Relaxed structures: Ia-3 Sc2O3(110) on Pm-3m CsPbBr3(110)

2 cells of Sc2O3(110) on 3 of CsPbBr3(110), with [001] along [1-11]; the film is strained by +3.5% and +3.5% in the plane and −2.3% along its normal. The learned potential PET-MAD placed the film on the substrate, for up to three pairs of terminations. DFT then relaxed up to 6 Å on each side of the interface, with the rest of the substrate held and the rest of the film rigid, and the same atoms of each slab alone.

The interface (45 Br, 15 Cs, 144 O, 15 Pb and 96 Sc atoms), relaxed in r2SCAN+rVV10:
315
Lattice="5.8804 8.3162 0 -11.7609 8.3162 0 0 0 53.76" pbc="T T F"
Br -8.824 7.054 6.899
Br -2.944 7.054 6.899
Br 2.937 7.054 6.899
Pb -2.947 4.54 8.112
Pb 2.934 4.54 8.112
Pb -2.947 12.857 8.112
Br -5.885 4.296 8.509
Br -0.004 4.296 8.509
Br -5.885 12.613 8.509
Cs -5.883 8.3 8.682
Cs -0.003 8.3 8.682
Cs -5.883 16.616 8.682
Br -8.829 10.199 10.105
Br -2.949 10.199 10.105
Br 2.932 10.199 10.105
Br -2.936 5.786 10.654
Br 2.944 5.786 10.654
Br -2.936 14.103 10.654
Br 0 0 12.382
Cs -5.88 4.158 12.382
Cs 0 4.158 12.382
Pb -8.821 8.316 12.382
Br -5.88 8.316 12.382
Pb -2.94 8.316 12.382
Br 0 8.316 12.382
Pb 2.94 8.316 12.382
Cs -5.88 12.474 12.382
Br -2.94 2.079 14.461
Br -8.821 6.237 14.461
Br -2.94 6.237 14.461
Br 2.94 6.237 14.461
Br -8.821 10.395 14.461
Br -2.94 10.395 14.461
Cs 0 0 16.54
Br -5.88 4.158 16.54
Pb -2.94 4.158 16.54
Br 0 4.158 16.54
Pb 2.94 4.158 16.54
Cs -5.88 8.316 16.54
Cs 0 8.316 16.54
Br -5.88 12.474 16.54
Pb -2.94 12.474 16.54
Br -2.94 2.079 18.619
Br -8.821 6.237 18.619
Br -2.94 6.237 18.619
Br 2.94 6.237 18.619
Br -8.821 10.395 18.619
Br -2.94 10.395 18.619
Br 0 0 20.698
Cs -5.88 4.158 20.698
Cs 0 4.158 20.698
Pb -8.821 8.316 20.698
Br -5.88 8.316 20.698
Pb -2.94 8.316 20.698
Br 0 8.316 20.698
Pb 2.94 8.316 20.698
Cs -5.88 12.474 20.698
Br 2.895 5.881 22.328
Br -3.011 14.026 22.409
Br -2.999 6.112 22.555
Br -8.374 10.477 22.647
Br 2.598 10.048 23.131
Cs -0.017 7.5 24.124
Cs 5.457 7.84 24.201
Cs -5.416 8.986 24.444
Br -2.143 10.462 25.211
Br -5.615 12.606 25.343
Br 0.197 2.812 25.375
Br -5.754 5.698 25.548
Pb -2.739 13.41 25.48
Pb -8.729 11.554 25.629
Br -8.778 8.153 25.729
Br 2.664 6.146 25.847
Pb -4.485 3.233 26.328
Br -2.492 6.563 26.514
O -0.113 10.835 27.758
O -9.002 10.907 27.779
O -2.944 12.878 27.769
Sc -1.853 4.398 28.07
O 0.142 4.566 28.066
O -6.371 8.231 28.141
Sc -2.286 10.745 28.135
Sc -5.065 12.543 28.07
Sc 0.65 2.506 28.233
O -4.064 4.446 28.192
Sc -5.171 6.654 28.187
O 2.352 8.327 28.218
Sc 3.527 6.608 28.304
O -7.075 13.074 28.295
O -1.504 2.432 28.414
Sc -8.427 8.905 28.376
O -4.449 10.691 28.405
O -10.527 8.867 28.543
Sc 0.419 8.901 28.539
O -1.695 8.915 28.602
Sc -8.321 11.981 29.517
Sc 0.466 11.964 29.548
O -6.194 5.675 29.629
O -4.155 7.617 29.596
O 4.656 7.657 29.593
O -1.74 5.421 29.735
Sc -5.455 9.379 29.677
Sc 3.395 9.436 29.676
Sc -2.503 13.624 29.736
O -4.651 13.705 29.652
O 2.583 5.714 29.796
Sc 0.492 5.313 29.867
O -8.671 7.394 29.883
O -7.541 10.014 29.9
O -1.669 11.609 29.9
O 1.357 3.261 30.033
O 0.129 7.404 29.955
Sc -2.035 7.541 30.03
O 1.226 10.035 30.003
Sc -4.962 15.866 30.01
O -1.684 2.47 31.187
O -4.412 4.339 31.25
O -4.619 10.777 31.177
Sc -4.954 6.474 31.28
Sc 3.888 6.493 31.316
O -7.321 12.643 31.262
Sc -2.269 4.513 31.53
O -5.982 8.352 31.535
Sc -8.143 8.68 31.498
Sc 0.689 8.676 31.547
O -10.297 9.026 31.46
O -1.483 9.051 31.473
Sc -5.203 12.84 31.518
O 2.855 8.365 31.56
Sc 0.433 2.59 31.744
Sc -2.518 10.906 31.715
O -3.066 13.049 31.725
O -0.168 4.709 31.798
O -2.917 6.634 31.815
O -5.819 14.93 31.801
O -5.84 5.814 33.015
O 2.981 5.814 33.015
O -8.767 7.352 33.016
O 0.053 7.352 33.016
Sc -5.429 9.883 32.952
Sc 3.392 9.883 32.952
O -7.636 9.964 33.118
O 1.184 9.964 33.118
Sc -5.01 3.766 33.187
Sc -10.867 7.959 33.186
Sc -2.046 7.959 33.186
Sc -7.951 12.082 33.187
O 1.706 3.359 33.254
O -1.234 11.675 33.254
O -0.378 1.423 33.355
O -2.806 3.667 33.356
Sc 0.896 5.41 33.418
O -3.318 9.739 33.355
O -5.746 11.983 33.356
Sc -2.044 13.726 33.418
O -3.06 6.729 34.577
Sc -7.936 8.505 34.649
Sc 0.885 8.505 34.649
O -5.734 8.68 34.638
O 3.087 8.68 34.638
O -6.001 15.045 34.577
O -0.367 4.378 34.81
O -3.308 12.695 34.81
Sc 0.669 2.446 34.886
Sc -5.21 6.603 34.885
Sc 3.611 6.603 34.885
Sc -2.271 10.763 34.886
O -10.051 8.83 34.962
O -1.23 8.83 34.962
O -4.686 4.529 35.132
Sc -2.482 4.706 35.121
O -7.626 12.845 35.132
Sc -5.422 13.022 35.121
O -7.358 6.481 35.193
O 1.463 6.481 35.193
O 1.72 3.473 36.416
Sc -2.495 7.798 36.35
O -7.613 9.542 36.413
O 1.208 9.542 36.413
O -1.22 11.79 36.416
Sc -5.436 16.114 36.35
O -0.366 1.537 36.517
O -3.306 9.853 36.517
Sc 0.451 5.25 36.584
Sc -5.409 9.442 36.585
Sc 3.412 9.442 36.585
Sc -2.489 13.566 36.584
O -2.785 3.246 36.652
O -5.725 11.562 36.652
O -1.651 5.856 36.753
O -4.58 7.397 36.755
O 4.24 7.397 36.755
Sc -7.926 11.643 36.817
Sc 0.894 11.643 36.817
O -4.592 14.172 36.753
Sc 0.911 2.305 38.048
O -7.551 6.617 37.975
O 1.269 6.617 37.975
O -10.282 8.487 38.036
O -1.461 8.487 38.036
Sc -2.029 10.621 38.048
O -4.437 4.862 38.209
O -7.377 13.178 38.209
Sc -2.267 4.527 38.285
Sc -8.151 8.686 38.284
Sc 0.67 8.686 38.284
Sc -5.207 12.843 38.285
O -0.101 4.19 38.361
O -3.041 12.507 38.361
Sc -5.452 6.748 38.52
Sc 3.369 6.748 38.52
O -6.018 8.881 38.53
O 2.803 8.881 38.53
O -8.748 10.751 38.592
O 0.073 10.751 38.592
Sc 0.452 5.725 39.75
Sc -2.489 14.041 39.75
O 0.041 1.656 39.812
O -2.887 3.194 39.813
O -2.899 9.972 39.812
O -5.827 11.51 39.813
O -1.756 5.806 39.915
O -4.696 14.122 39.915
Sc -4.986 3.801 39.983
Sc -10.891 7.924 39.985
Sc -2.07 7.924 39.985
Sc -7.926 12.117 39.983
O -4.174 7.517 40.052
O 4.646 7.517 40.052
O -6.258 5.581 40.152
O 2.562 5.581 40.152
O -8.686 7.825 40.154
O 0.134 7.825 40.154
Sc -4.985 9.568 40.216
Sc 3.836 9.568 40.216
Sc -2.055 4.347 41.447
O 0.147 4.522 41.435
O -8.941 10.887 41.374
O -0.12 10.887 41.374
Sc -4.995 12.663 41.447
O -2.794 12.838 41.435
O -6.248 8.536 41.608
O 2.573 8.536 41.608
Sc 0.67 2.445 41.682
Sc -5.212 6.604 41.684
Sc 3.609 6.604 41.684
Sc -2.27 10.761 41.682
O -4.171 4.672 41.759
O -7.111 12.988 41.759
O -10.566 8.687 41.929
O -1.745 8.687 41.929
Sc -8.363 8.864 41.918
Sc 0.458 8.864 41.918
O -1.477 2.322 41.991
O -4.418 10.639 41.991
Sc -8.384 11.944 43.119
Sc 0.437 11.944 43.119
O -1.742 5.436 43.183
O -4.137 7.628 43.194
O 4.684 7.628 43.194
O -4.682 13.752 43.183
Sc 0.479 5.3 43.321
O -6.263 5.718 43.305
O 2.558 5.718 43.305
Sc -5.454 9.421 43.349
Sc 3.367 9.421 43.349
Sc -2.461 13.617 43.321
O -8.653 7.399 43.422
O 0.168 7.399 43.422
O 1.301 3.232 43.549
Sc -2.011 7.475 43.543
O -7.523 10.015 43.516
O 1.298 10.015 43.516
O -1.64 11.548 43.549
Sc -4.951 15.791 43.543
O -1.696 2.536 44.744
O -4.351 4.395 44.719
O -4.636 10.852 44.744
O -7.292 12.711 44.719
Sc -4.961 6.522 44.833
Sc 3.859 6.523 44.833
O -10.249 9.046 44.977
O -1.428 9.046 44.977
Sc -2.258 4.572 45.116
O -5.953 8.371 45.127
O 2.868 8.371 45.127
Sc -5.198 12.889 45.116
Sc -8.06 8.684 45.182
Sc 0.761 8.684 45.182
O -0.124 4.761 45.264
O -3.064 13.077 45.264
Sc 0.484 2.612 45.396
O -2.851 6.652 45.444
Sc -2.456 10.928 45.396
O -5.791 14.968 45.444
Sc -2.46 1.748 46.419
Sc -5.4 10.064 46.419
Sc -4.959 3.756 46.535
O -5.822 5.812 46.533
O 2.999 5.812 46.533
O -7.537 10.102 46.481
O 1.284 10.102 46.481
Sc -7.899 12.072 46.535
O -8.841 7.296 46.648
O -0.021 7.296 46.648
Sc -10.822 8.044 46.561
Sc -2.002 8.044 46.561
O 1.725 3.508 46.707
Sc -7.737 5.488 46.683
Sc 1.084 5.488 46.683
O -1.215 11.825 46.707
O -0.46 1.201 46.805
O -3.4 9.517 46.805
O -2.869 3.741 46.871
O -5.809 12.057 46.871

The strained slab of Ia-3 Sc2O3(110) alone (144 O and 96 Sc atoms), relaxed in r2SCAN+rVV10:
240
Lattice="5.8804 8.3162 0 -11.7609 8.3162 0 0 0 33.6" pbc="T T F"
O -9.014 10.878 7.288
O -0.193 10.878 7.288
O 0.025 4.512 7.368
O -2.915 12.828 7.368
Sc -1.992 4.262 7.564
O -4.071 4.849 7.578
O -6.462 8.241 7.554
O 2.359 8.241 7.554
Sc -4.932 12.578 7.564
O -7.011 13.165 7.579
Sc 0.752 2.512 7.71
Sc -5.228 6.636 7.724
Sc 3.593 6.636 7.724
Sc -2.188 10.828 7.71
O -1.534 2.38 7.853
O -10.527 8.815 7.898
O -1.706 8.815 7.898
Sc -8.398 8.992 7.869
Sc 0.423 8.992 7.869
O -4.474 10.696 7.853
Sc -8.285 12.014 8.841
Sc 0.535 12.015 8.84
O -4.174 7.652 9.03
O 4.647 7.652 9.03
O -1.723 5.419 9.137
O -6.225 5.702 9.14
O 2.596 5.702 9.14
Sc -5.456 9.412 9.115
Sc 3.365 9.412 9.115
O -4.663 13.735 9.137
Sc 0.451 5.326 9.22
Sc -2.489 13.642 9.22
O 1.333 3.311 9.446
O -8.681 7.426 9.352
O 0.139 7.426 9.352
Sc -2.006 7.569 9.446
O -7.523 10.053 9.369
O 1.298 10.053 9.369
O -1.608 11.627 9.446
Sc -4.946 15.886 9.446
O -1.688 2.48 10.61
O -4.628 10.796 10.61
O -4.385 4.358 10.67
Sc -4.938 6.481 10.739
Sc 3.882 6.482 10.739
O -7.326 12.674 10.67
Sc -8.134 8.693 10.947
Sc 0.687 8.693 10.947
O -10.308 9.061 10.877
O -1.487 9.061 10.878
Sc -2.274 4.542 10.971
O -5.98 8.368 10.983
O 2.84 8.368 10.983
Sc -5.214 12.859 10.971
Sc 0.422 2.617 11.178
O -0.153 4.742 11.196
O -2.897 6.645 11.239
Sc -2.519 10.934 11.178
O -3.093 13.058 11.196
O -5.838 14.96 11.239
O -5.844 5.831 12.444
O 2.977 5.831 12.444
O -8.771 7.37 12.445
O 0.049 7.37 12.445
Sc -5.433 9.901 12.382
Sc 3.388 9.901 12.382
O -7.641 9.981 12.547
O 1.18 9.981 12.547
Sc -5.015 3.784 12.616
Sc -10.871 7.976 12.615
Sc -2.05 7.976 12.615
Sc -7.955 12.1 12.616
O 1.702 3.376 12.684
O -1.238 11.692 12.684
O -0.382 1.44 12.784
O -2.81 3.684 12.786
Sc 0.892 5.427 12.847
O -3.322 9.756 12.784
O -5.75 12.001 12.786
Sc -2.049 13.743 12.847
O -3.065 6.746 14.006
O -6.005 15.063 14.006
Sc -7.94 8.523 14.078
Sc 0.881 8.523 14.078
O -5.738 8.697 14.067
O 3.083 8.697 14.067
O -0.371 4.396 14.24
O -3.312 12.712 14.24
Sc 0.665 2.464 14.315
Sc -5.214 6.621 14.314
Sc 3.606 6.621 14.314
Sc -2.276 10.78 14.315
O -10.055 8.848 14.391
O -1.235 8.848 14.391
O -4.69 4.546 14.561
Sc -2.486 4.723 14.55
O -7.362 6.498 14.623
O 1.459 6.498 14.623
O -7.63 12.862 14.561
Sc -5.427 13.04 14.55
O 1.716 3.491 15.845
Sc -2.499 7.815 15.78
O -7.617 9.559 15.843
O 1.204 9.559 15.843
O -1.224 11.807 15.845
Sc -5.44 16.131 15.78
O -0.37 1.554 15.946
O -3.31 9.87 15.946
Sc 0.447 5.268 16.014
Sc -5.413 9.46 16.014
Sc 3.408 9.46 16.014
Sc -2.493 13.584 16.014
O -2.789 3.264 16.081
O -5.729 11.58 16.081
O -1.656 5.873 16.182
O -4.584 7.415 16.185
O 4.236 7.415 16.185
Sc -7.93 11.66 16.247
Sc 0.89 11.66 16.247
O -4.596 14.19 16.182
O -7.556 6.635 17.405
O 1.265 6.635 17.405
Sc 0.907 2.322 17.477
O -10.286 8.505 17.466
O -1.466 8.505 17.466
Sc -2.033 10.638 17.477
O -4.441 4.879 17.638
O -7.381 13.195 17.638
Sc -2.271 4.544 17.714
Sc -8.155 8.703 17.713
Sc 0.666 8.703 17.713
Sc -5.212 12.86 17.714
O -0.105 4.208 17.79
O -3.045 12.524 17.79
Sc -5.456 6.765 17.95
Sc 3.365 6.765 17.95
O -6.022 8.899 17.959
O 2.799 8.899 17.959
O -8.752 10.769 18.022
O 0.069 10.769 18.022
O 0.037 1.673 19.241
O -2.891 3.212 19.243
Sc 0.447 5.743 19.179
O -2.903 9.989 19.241
O -5.831 11.528 19.243
Sc -2.493 14.059 19.179
O -1.76 5.823 19.345
O -4.7 14.139 19.345
Sc -4.99 3.818 19.412
Sc -10.895 7.942 19.414
Sc -2.074 7.942 19.414
Sc -7.931 12.134 19.412
O -4.178 7.534 19.481
O 4.642 7.534 19.481
O -6.263 5.598 19.581
O 2.558 5.598 19.581
O -8.691 7.843 19.583
O 0.13 7.843 19.583
Sc -4.989 9.585 19.645
Sc 3.832 9.585 19.645
O -8.945 10.904 20.803
O -0.124 10.904 20.803
Sc -2.059 4.365 20.876
O 0.143 4.539 20.865
Sc -5 12.681 20.876
O -2.798 12.856 20.865
O -6.252 8.554 21.037
O 2.569 8.554 21.037
Sc 0.666 2.463 21.111
Sc -5.216 6.622 21.113
Sc 3.605 6.622 21.113
Sc -2.274 10.779 21.111
O -4.175 4.69 21.188
O -7.115 13.006 21.188
Sc -8.367 8.881 21.348
Sc 0.454 8.881 21.348
O -1.481 2.34 21.42
O -10.57 8.704 21.358
O -1.75 8.704 21.358
O -4.422 10.656 21.42
Sc -8.388 11.962 22.548
Sc 0.433 11.962 22.548
O -1.746 5.454 22.612
O -4.141 7.646 22.623
O 4.68 7.646 22.623
O -4.686 13.77 22.612
Sc 0.475 5.318 22.75
O -6.267 5.736 22.734
O 2.554 5.736 22.734
Sc -2.465 13.634 22.75
Sc -5.458 9.438 22.778
Sc 3.363 9.438 22.778
O -8.657 7.417 22.851
O 0.164 7.417 22.851
O -7.527 10.032 22.945
O 1.294 10.032 22.945
O 1.296 3.249 22.978
Sc -2.015 7.492 22.973
O -1.644 11.566 22.978
Sc -4.955 15.808 22.973
O -4.355 4.412 24.148
O -7.296 12.729 24.148
O -1.7 2.553 24.173
O -4.64 10.87 24.173
Sc -4.966 6.54 24.262
Sc 3.855 6.54 24.262
O -10.253 9.063 24.406
O -1.432 9.063 24.406
Sc -2.262 4.59 24.545
Sc -5.202 12.906 24.545
O -5.957 8.389 24.556
O 2.864 8.389 24.556
Sc -8.064 8.702 24.611
Sc 0.757 8.702 24.611
O -0.128 4.778 24.693
O -3.068 13.094 24.693
Sc 0.48 2.629 24.825
Sc -2.46 10.945 24.825
O -2.855 6.67 24.873
O -5.795 14.986 24.873
Sc -2.464 1.766 25.849
Sc -5.404 10.082 25.849
O -7.541 10.119 25.91
O 1.28 10.119 25.91
Sc -4.963 3.773 25.964
O -5.826 5.83 25.962
O 2.995 5.83 25.962
Sc -10.826 8.062 25.99
Sc -2.006 8.062 25.99
Sc -7.903 12.089 25.964
O 1.721 3.526 26.137
Sc -7.741 5.506 26.113
Sc 1.08 5.506 26.113
O -8.845 7.314 26.077
O -0.025 7.314 26.077
O -1.219 11.842 26.137
O -0.464 1.218 26.234
O -3.404 9.535 26.234
O -2.873 3.759 26.301
O -5.813 12.075 26.301

The interface (45 Br, 15 Cs, 144 O, 15 Pb and 96 Sc atoms), relaxed in r2SCAN+rVV10:
315
Lattice="5.8804 8.3162 0 -11.7609 8.3162 0 0 0 53.76" pbc="T T F"
Br -8.824 7.054 7.022
Br -2.944 7.054 7.022
Br 2.937 7.054 7.022
Pb -2.947 4.54 8.235
Pb 2.934 4.54 8.235
Pb -2.947 12.857 8.235
Br -5.885 4.296 8.632
Br -0.004 4.296 8.632
Br -5.885 12.613 8.632
Cs -5.883 8.3 8.806
Cs -0.003 8.3 8.806
Cs -5.883 16.616 8.806
Br -8.829 10.199 10.228
Br -2.949 10.199 10.228
Br 2.932 10.199 10.228
Br -2.936 5.786 10.778
Br 2.944 5.786 10.778
Br -2.936 14.103 10.778
Br 0 0 12.505
Cs -5.88 4.158 12.505
Cs 0 4.158 12.505
Pb -8.821 8.316 12.505
Br -5.88 8.316 12.505
Pb -2.94 8.316 12.505
Br 0 8.316 12.505
Pb 2.94 8.316 12.505
Cs -5.88 12.474 12.505
Br -2.94 2.079 14.584
Br -8.821 6.237 14.584
Br -2.94 6.237 14.584
Br 2.94 6.237 14.584
Br -8.821 10.395 14.584
Br -2.94 10.395 14.584
Cs 0 0 16.663
Br -5.88 4.158 16.663
Pb -2.94 4.158 16.663
Br 0 4.158 16.663
Pb 2.94 4.158 16.663
Cs -5.88 8.316 16.663
Cs 0 8.316 16.663
Br -5.88 12.474 16.663
Pb -2.94 12.474 16.663
Br -2.94 2.079 18.742
Br -8.821 6.237 18.742
Br -2.94 6.237 18.742
Br 2.94 6.237 18.742
Br -8.821 10.395 18.742
Br -2.94 10.395 18.742
Br 0 0 20.821
Cs -5.88 4.158 20.821
Cs 0 4.158 20.821
Pb -8.821 8.316 20.821
Br -5.88 8.316 20.821
Pb -2.94 8.316 20.821
Br 0 8.316 20.821
Pb 2.94 8.316 20.821
Cs -5.88 12.474 20.821
Br 2.935 5.782 22.489
Br -3.278 14.285 22.651
Br -2.717 2.177 22.849
Br -3.112 5.933 22.769
Br -8.763 10.527 22.839
Br -2.551 10.458 23.091
Cs -6.059 16.308 24.258
Cs -5.362 8.938 24.548
Pb 2.711 4.219 24.874
Br -6.034 5.465 25.125
Cs 0.567 10.278 25.068
Br -6.143 12.488 25.076
Br -0.851 7.188 25.331
Br -0.104 3.067 25.416
Br -8.736 8.167 25.531
Pb -2.375 4.962 25.585
Br 2.736 7.288 25.773
Pb -3.12 13.447 25.996
O -5.645 10.086 27.707
O 3.032 10.225 27.735
Sc -5.974 5.785 27.796
O -3.89 5.863 27.846
O -11.404 8.717 27.831
O -2.545 8.712 27.846
Sc 2.771 5.875 27.947
O -8.14 6.066 27.91
Sc -6.437 12.116 27.931
O -8.632 12.198 27.923
O -4.323 12.435 27.916
Sc -0.656 7.812 28.028
Sc -9.554 8.015 28.012
Sc -0.774 2.153 28.111
O -1.57 4.204 28.077
O 0.198 12.187 28.096
O -6.822 14.12 28.111
Sc -3.544 3.758 28.219
O 0.732 6.205 28.197
Sc -3.671 10.367 28.217
O 0.34 9.133 29.134
Sc -3.543 7.358 29.219
O -8.467 9.176 29.162
O -5.781 7.188 29.256
Sc -6.476 15.682 29.273
O 0.619 3.183 29.439
O 3.084 7.245 29.376
Sc -0.36 5.068 29.473
Sc -6.311 9.284 29.451
Sc 2.51 9.26 29.493
O -2.318 11.487 29.496
Sc -3.324 13.389 29.476
O -1.462 6.999 29.648
O -4.341 15.328 29.622
Sc -9.041 11.198 29.703
O -1.286 1.164 29.834
Sc -0.258 11.141 29.796
O -6.832 11.326 29.809
O -4.212 9.406 29.89
O -3.933 2.94 29.977
O -3.894 6.361 31.047
Sc -8.985 8.089 31.047
Sc -0.171 8.061 31.048
O -1.472 4.094 31.09
O -4.405 12.422 31.053
O -6.807 14.692 31.092
Sc -0.21 2.345 31.228
O -8.186 6.031 31.164
O 0.632 6.034 31.219
Sc -6.098 6.455 31.237
O -5.819 4.345 31.305
O 3.026 4.351 31.254
Sc 2.715 6.457 31.28
Sc -3.15 10.655 31.263
O -6.95 8.489 31.391
O 1.842 8.5 31.415
O -9.831 10.039 31.381
O -1.024 10.01 31.417
Sc -6.521 12.589 31.445
Sc -3.575 4.268 31.517
O -1.017 0.967 32.611
O -3.957 9.284 32.611
Sc -0.657 5.279 32.683
O -10.047 7.413 32.672
O -1.227 7.413 32.672
Sc -3.598 13.595 32.683
O -7.071 11.039 32.844
O 1.749 11.039 32.844
Sc -3.359 7.215 32.919
Sc -9.238 11.372 32.92
Sc -0.417 11.372 32.92
Sc -6.299 15.531 32.919
O 0.354 3.393 32.995
O -2.586 11.709 32.995
O -2.759 5.149 33.227
O -5.49 7.018 33.166
O 3.331 7.018 33.166
Sc -6.057 9.154 33.155
Sc 2.763 9.154 33.155
O -5.699 13.466 33.227
Sc -0.198 1.856 34.384
O -5.68 4.389 34.449
O 0.212 5.929 34.447
Sc -3.138 10.172 34.384
O -8.62 12.706 34.449
O -2.728 14.246 34.447
Sc -3.582 3.785 34.618
Sc -9.437 7.974 34.619
Sc -0.616 7.974 34.619
O -9.751 10.093 34.55
O -0.93 10.093 34.55
Sc -6.522 12.101 34.618
O -7.333 8.382 34.686
O 1.488 8.382 34.686
O -2.31 2.005 34.787
O -2.821 8.073 34.789
O -5.25 10.321 34.787
O -5.761 16.39 34.789
Sc -6.523 6.334 34.851
Sc 2.297 6.334 34.851
O -2.565 5.012 36.009
O -5.506 13.328 36.009
O 0.108 3.061 36.07
O -2.832 11.377 36.07
Sc -9.452 11.553 36.082
Sc -0.632 11.554 36.082
O -5.259 7.364 36.243
O 3.562 7.364 36.243
Sc -0.416 5.136 36.318
Sc -6.298 9.297 36.319
Sc 2.523 9.297 36.319
Sc -3.356 13.453 36.318
O -7.337 11.228 36.395
O 1.483 11.228 36.395
O -7.09 5.262 36.626
O 1.731 5.262 36.626
Sc -3.143 7.035 36.554
O -9.763 7.213 36.564
O -0.942 7.213 36.564
Sc -6.083 15.352 36.554
Sc -3.134 3.944 37.784
O -7.348 8.269 37.847
O 1.473 8.269 37.847
O -9.774 10.516 37.846
O -0.953 10.516 37.846
Sc -6.074 12.26 37.784
O -2.322 1.89 37.949
O -5.262 10.206 37.949
Sc -0.22 2.3 38.019
Sc -6.076 6.492 38.017
Sc 2.745 6.492 38.017
Sc -3.161 10.616 38.019
O 0.097 0.18 38.086
O -2.843 8.496 38.086
O -1.048 4.345 38.188
O -3.974 5.886 38.186
Sc -9.46 8.416 38.249
Sc -0.639 8.416 38.249
O -3.989 12.661 38.188
O -6.914 14.202 38.186
O -6.898 5.125 39.408
O 1.923 5.125 39.408
O -4.167 3.255 39.469
Sc -6.538 9.437 39.481
Sc 2.283 9.437 39.481
O -7.107 11.572 39.469
O -1.191 6.881 39.642
O -4.131 15.197 39.642
Sc -3.358 7.214 39.718
Sc -9.24 11.373 39.716
Sc -0.419 11.373 39.716
Sc -6.298 15.53 39.718
O -5.526 7.551 39.793
O 3.294 7.551 39.793
O 0.391 2.86 39.963
Sc -0.177 4.996 39.952
O -8.639 9.307 40.025
O 0.181 9.307 40.025
O -2.55 11.176 39.963
Sc -3.117 13.312 39.952
Sc -6.078 6.014 41.182
Sc 2.742 6.014 41.182
O -11.56 8.547 41.247
O -2.74 8.547 41.247
O -5.668 10.087 41.245
O 3.152 10.087 41.245
O -3.87 5.935 41.348
O -6.811 14.252 41.348
Sc -3.557 3.816 41.416
Sc -9.462 7.943 41.416
Sc -0.641 7.943 41.416
Sc -6.497 12.132 41.416
O -1.452 4.224 41.483
O -4.393 12.54 41.483
Sc -0.643 2.176 41.649
O -8.19 6.163 41.584
O 0.63 6.163 41.584
Sc -3.583 10.492 41.649
O -8.701 12.232 41.587
O 0.12 12.232 41.587
O -5.779 7.23 42.834
O 3.041 7.23 42.834
Sc -3.586 7.401 42.85
Sc 5.235 7.401 42.85
O -8.491 9.183 42.79
O 0.33 9.183 42.79
O 0.622 3.195 43.046
O -2.318 11.511 43.046
Sc -0.402 5.121 43.08
Sc -6.3 9.297 43.058
Sc 2.521 9.297 43.058
Sc -3.343 13.438 43.08
O -1.474 7.052 43.154
O -4.414 15.368 43.154
Sc -9.019 11.152 43.281
Sc -0.198 11.153 43.281
O -1.219 1.114 43.421
O -3.891 3.03 43.362
O -4.159 9.431 43.421
O -6.831 11.346 43.362
O -3.931 6.3 44.575
Sc -9.07 8.03 44.586
Sc -0.25 8.03 44.586
O -6.871 14.616 44.575
O -1.482 4.086 44.658
O -8.213 6.056 44.675
O 0.607 6.056 44.675
O -4.422 12.402 44.658
Sc -6.128 6.462 44.806
Sc 2.692 6.462 44.806
Sc -0.199 2.353 44.919
O -5.768 4.314 44.892
O -6.949 8.486 44.892
O 1.872 8.486 44.892
Sc -3.139 10.669 44.919
O -8.708 12.63 44.892
O -9.868 10.046 44.999
O -1.047 10.046 44.999
Sc -3.585 4.15 45.191
Sc -6.525 12.466 45.191
O -10.128 7.339 46.144
O -1.307 7.339 46.144
O -1.068 1 46.189
Sc -0.774 5.266 46.162
O -4.009 9.316 46.189
Sc -3.714 13.582 46.162
Sc -3.373 7.119 46.305
Sc -9.262 11.378 46.303
Sc -0.441 11.378 46.303
Sc -6.313 15.435 46.305
O 0.574 3.683 46.482
Sc -5.941 9.123 46.461
Sc 2.88 9.123 46.461
O -7.184 10.884 46.459
O 1.636 10.884 46.459
O -2.366 11.999 46.482
O -5.505 7.133 46.649
O 3.315 7.133 46.649
O -2.75 5.218 46.734
O -5.69 13.534 46.734
